Relaxed point defects in Lu2Mo3O12 (Pbcn)

Each is one defect in a periodic cell, named by the atoms that it adds and removes. Nearby atoms may have rearranged, and its site needn't be the most stable one. Unless it was free, the lattice is the bulk crystal's, which may come from another functional.

Mo in place of one Lu atom (Lu7Mo13O48, charge +1, atomic moments summing to 1.8 μB), loosely relaxed in r2SCAN:
68
Lattice="0 9.877 0 0 0 9.9825 13.7534 0 0" pbc="T T T"
O 10.528 3.107 0.159
O 10.169 8.101 0.205
Mo 1.565 2.456 0.315
Lu 5.232 7.42 0.339
O 13.42 3.024 0.585
O 7.31 8.106 0.679
O 11.912 5.509 0.818
O 8.788 0.674 0.872
Mo 11.854 3.776 1.084
Mo 8.854 8.812 1.151
O 7.733 3.687 1.356
O 13.001 8.569 1.371
O 1.179 0.846 1.548
O 5.689 5.711 1.659
O 2.085 3.504 1.913
O 4.559 8.488 2.159
Mo 6.863 4.7 2.505
Mo 0.099 9.645 2.473
O 11.61 3.478 2.796
O 9.135 8.512 2.862
O 12.675 0.745 3.346
O 8.024 5.729 3.329
O 1.032 8.701 3.632
O 6.027 3.679 3.672
Mo 1.945 3.877 3.693
Mo 4.872 8.802 3.868
O 1.879 5.611 3.978
O 4.86 0.66 4.181
O 0.462 3.171 4.272
O 6.445 8.15 4.282
O 3.27 3.2 4.606
Lu 12.145 2.433 4.695
Lu 8.486 7.414 4.67
O 3.664 8.015 4.886
O 10.148 1.777 5.214
O 10.484 6.683 5.167
Lu 5.241 2.49 5.331
Lu 1.639 7.389 5.311
O 13.301 6.79 5.601
O 7.286 1.754 5.66
O 11.906 4.275 5.852
O 8.797 9.204 5.903
Mo 11.804 6.019 6.117
Mo 8.828 1.064 6.155
O 7.708 6.186 6.311
O 12.998 1.265 6.373
O 5.653 4.188 6.677
O 1.25 9.125 6.729
O 2.166 6.161 7.078
O 4.525 1.464 7.214
Mo 6.842 5.211 7.49
Mo 0.109 0.295 7.554
O 11.56 6.361 7.831
O 9.056 1.384 7.872
O 7.986 4.174 8.346
O 12.706 9.171 8.406
O 6.023 6.273 8.629
O 0.942 1.385 8.737
Mo 1.961 5.868 8.81
Mo 4.76 1.161 8.925
O 1.88 4.119 9.137
O 4.807 9.306 9.191
O 0.464 6.635 9.311
O 6.294 1.841 9.41
Lu 8.447 2.484 9.677
O 3.278 6.595 9.723
Lu 12.162 7.401 9.675
O 3.395 1.88 9.895

Mo in place of one Lu atom (Lu7Mo13O48, charge -1, atomic moments summing to 1.8 μB), loosely relaxed in r2SCAN:
68
Lattice="0 9.877 0 0 0 9.9825 13.7534 0 0" pbc="T T T"
O 10.495 3.077 0.155
O 10.15 8.076 0.18
Mo 1.536 2.444 0.299
Lu 5.192 7.431 0.326
O 13.374 3.069 0.627
O 7.312 8.056 0.694
O 8.765 0.643 0.84
O 11.887 5.531 0.824
Mo 11.821 3.778 1.111
Mo 8.851 8.785 1.136
O 7.738 3.704 1.362
O 12.965 8.563 1.376
O 1.111 0.862 1.539
O 5.69 5.721 1.681
O 2.088 3.5 1.976
O 4.555 8.474 2.176
Mo 6.866 4.707 2.514
Mo 0.086 9.637 2.481
O 11.58 3.488 2.845
O 9.156 8.509 2.853
O 8.033 5.736 3.342
O 12.67 0.735 3.394
O 1.059 8.698 3.637
O 6.043 3.683 3.682
Mo 1.948 3.921 3.697
O 1.926 5.676 3.922
Mo 4.888 8.803 3.876
O 4.9 0.665 4.162
O 0.454 3.233 4.315
O 6.467 8.146 4.279
O 3.29 3.224 4.619
Lu 12.18 2.438 4.684
Lu 8.517 7.425 4.657
O 3.695 8.035 4.917
O 10.14 1.806 5.211
O 10.493 6.69 5.153
Lu 5.197 2.496 5.347
Lu 1.642 7.39 5.313
O 7.288 1.782 5.638
O 13.309 6.739 5.612
O 11.86 4.263 5.896
O 8.801 9.219 5.878
Mo 8.824 1.085 6.138
Mo 11.795 6.007 6.129
O 7.734 6.234 6.324
O 12.975 1.275 6.372
O 5.692 4.222 6.648
O 1.243 9.096 6.699
O 2.165 6.113 7.037
O 4.542 1.475 7.18
Mo 0.086 0.266 7.542
Mo 6.871 5.23 7.487
O 11.517 6.367 7.828
O 9.045 1.393 7.856
O 8.022 4.19 8.323
O 12.677 9.123 8.393
O 6.048 6.269 8.64
O 0.919 1.315 8.708
Mo 1.968 5.849 8.791
Mo 4.785 1.158 8.914
O 1.844 4.115 9.171
O 4.862 9.276 9.196
O 0.454 6.624 9.283
O 6.315 1.89 9.436
Lu 8.448 2.486 9.678
O 3.296 6.566 9.732
Lu 12.2 7.379 9.693
O 3.432 1.832 9.843

Mo in place of one Lu atom (Lu7Mo13O48, charge -3), relaxed in r2SCAN:
68
Lattice="0 9.877 0 0 0 9.9825 13.7534 0 0" pbc="T T T"
O 10.137 8.062 0.143
O 10.483 3.037 0.166
Mo 1.54 2.425 0.298
Lu 5.175 7.424 0.317
O 13.389 3.066 0.63
O 7.313 8.033 0.701
O 8.752 0.627 0.823
O 11.881 5.525 0.807
Mo 11.828 3.766 1.113
Mo 8.856 8.769 1.122
O 7.739 3.716 1.338
O 12.945 8.548 1.393
O 1.09 0.864 1.516
O 5.695 5.73 1.713
O 2.052 3.451 1.99
O 4.554 8.463 2.181
Mo 6.887 4.71 2.516
Mo 0.098 9.632 2.494
O 9.178 8.504 2.842
O 11.567 3.469 2.854
O 8.076 5.738 3.327
O 12.683 0.742 3.416
O 1.107 8.682 3.633
O 6.096 3.676 3.696
Mo 1.958 3.944 3.694
O 1.973 5.724 3.877
Mo 4.91 8.798 3.877
O 4.952 0.663 4.152
O 0.44 3.28 4.337
O 6.495 8.13 4.257
O 3.328 3.222 4.605
Lu 8.542 7.426 4.643
Lu 12.219 2.44 4.691
O 3.735 8.045 4.945
O 10.513 6.705 5.133
O 10.134 1.832 5.184
Lu 1.661 7.386 5.316
Lu 5.181 2.501 5.361
O 7.295 1.794 5.649
O 13.33 6.708 5.632
O 8.815 9.227 5.846
O 11.821 4.262 5.919
Mo 8.84 1.097 6.125
Mo 11.797 6.008 6.137
O 7.759 6.255 6.317
O 12.95 1.304 6.39
O 5.713 4.248 6.63
O 1.268 9.09 6.685
O 2.193 6.086 7.012
O 4.549 1.514 7.17
Mo 0.088 0.259 7.543
Mo 6.9 5.236 7.478
O 9.077 1.394 7.845
O 11.491 6.381 7.826
O 8.06 4.182 8.291
O 12.673 9.103 8.414
O 0.895 1.304 8.729
O 6.09 6.266 8.651
Mo 1.97 5.817 8.778
Mo 4.779 1.151 8.919
O 1.847 4.092 9.201
O 4.852 9.252 9.219
O 0.443 6.591 9.27
O 6.335 1.901 9.43
Lu 8.448 2.477 9.663
O 3.336 6.522 9.715
Lu 12.232 7.385 9.703
O 3.393 1.817 9.821

Mo in place of one Lu atom (Lu7Mo13O48, charge -2, atomic moments summing to 0.9 μB), loosely relaxed in r2SCAN:
68
Lattice="0 9.877 0 0 0 9.9825 13.7534 0 0" pbc="T T T"
O 10.487 3.051 0.156
O 10.14 8.068 0.169
Mo 1.533 2.438 0.301
Lu 5.181 7.432 0.324
O 13.377 3.073 0.638
O 7.309 8.039 0.711
O 8.753 0.635 0.827
O 11.88 5.531 0.813
Mo 11.819 3.775 1.111
Mo 8.85 8.779 1.134
O 7.745 3.72 1.357
O 12.962 8.551 1.384
O 1.096 0.869 1.537
O 5.68 5.72 1.687
O 2.058 3.485 1.985
O 4.548 8.458 2.188
Mo 6.867 4.714 2.514
Mo 0.092 9.63 2.487
O 11.573 3.464 2.848
O 9.171 8.515 2.853
O 8.033 5.753 3.34
O 12.675 0.724 3.411
O 1.086 8.699 3.641
O 6.056 3.683 3.683
Mo 1.95 3.941 3.698
O 1.936 5.708 3.889
Mo 4.888 8.801 3.886
O 4.894 0.665 4.16
O 0.448 3.251 4.326
O 6.478 8.16 4.282
O 3.298 3.22 4.619
Lu 12.204 2.437 4.684
Lu 8.524 7.434 4.653
O 3.71 8.028 4.939
O 10.492 6.683 5.144
O 10.139 1.824 5.198
Lu 1.643 7.391 5.319
Lu 5.184 2.501 5.352
O 7.29 1.78 5.612
O 13.31 6.721 5.608
O 11.844 4.257 5.912
O 8.819 9.225 5.871
Mo 8.828 1.096 6.124
Mo 11.791 6.002 6.13
O 7.743 6.26 6.327
O 12.977 1.29 6.374
O 5.706 4.242 6.63
O 1.241 9.066 6.712
O 2.164 6.086 7.026
O 4.56 1.507 7.175
Mo 0.079 0.263 7.547
Mo 6.881 5.243 7.483
O 9.041 1.412 7.842
O 11.506 6.37 7.824
O 8.038 4.201 8.313
O 12.67 9.109 8.406
O 6.053 6.273 8.644
O 0.894 1.311 8.727
Mo 1.966 5.835 8.786
Mo 4.786 1.157 8.918
O 1.839 4.103 9.181
O 4.859 9.265 9.218
O 0.447 6.612 9.273
O 6.326 1.905 9.442
Lu 8.443 2.491 9.673
O 3.301 6.55 9.731
Lu 12.207 7.38 9.695
O 3.411 1.829 9.816

Mo in place of one Lu atom (Lu7Mo13O48, atomic moments summing to 2.8 μB), loosely relaxed in r2SCAN:
68
Lattice="0 9.877 0 0 0 9.9825 13.7534 0 0" pbc="T T T"
O 10.502 3.103 0.176
O 10.156 8.09 0.195
Mo 1.544 2.45 0.301
Lu 5.217 7.423 0.335
O 13.372 3.071 0.629
O 7.311 8.085 0.689
O 11.884 5.538 0.84
O 8.78 0.66 0.862
Mo 11.826 3.797 1.116
Mo 8.851 8.802 1.148
O 7.731 3.697 1.36
O 12.986 8.568 1.373
O 1.151 0.851 1.531
O 5.687 5.717 1.673
O 2.104 3.518 1.97
O 4.563 8.483 2.164
Mo 6.863 4.706 2.511
Mo 0.092 9.648 2.468
O 11.566 3.489 2.832
O 9.146 8.511 2.86
O 12.67 0.746 3.346
O 8.028 5.738 3.333
O 1.04 8.702 3.62
O 6.039 3.685 3.681
Mo 1.947 3.901 3.701
Mo 4.882 8.802 3.871
O 1.897 5.648 3.96
O 4.878 0.66 4.172
O 0.457 3.187 4.29
O 6.458 8.152 4.285
O 3.283 3.211 4.623
Lu 12.163 2.438 4.689
Lu 8.502 7.421 4.666
O 3.679 8.019 4.892
O 10.142 1.793 5.21
O 10.483 6.68 5.171
Lu 5.218 2.494 5.337
Lu 1.639 7.392 5.306
O 7.291 1.768 5.646
O 13.301 6.766 5.601
O 11.888 4.267 5.877
O 8.806 9.212 5.891
Mo 8.829 1.077 6.147
Mo 11.801 6.01 6.124
O 7.72 6.212 6.319
O 12.974 1.256 6.357
O 5.677 4.205 6.664
O 1.244 9.097 6.702
O 2.166 6.144 7.069
O 4.553 1.47 7.196
Mo 0.091 0.27 7.535
Mo 6.859 5.221 7.49
O 11.55 6.355 7.834
O 9.057 1.395 7.863
O 8.009 4.185 8.334
O 12.693 9.13 8.397
O 6.038 6.269 8.638
O 0.926 1.331 8.69
Mo 1.958 5.857 8.804
Mo 4.78 1.146 8.917
O 1.863 4.114 9.145
O 4.839 9.279 9.189
O 0.461 6.623 9.308
O 6.318 1.857 9.411
Lu 8.448 2.486 9.679
O 3.286 6.578 9.714
Lu 12.171 7.397 9.682
O 3.446 1.844 9.862
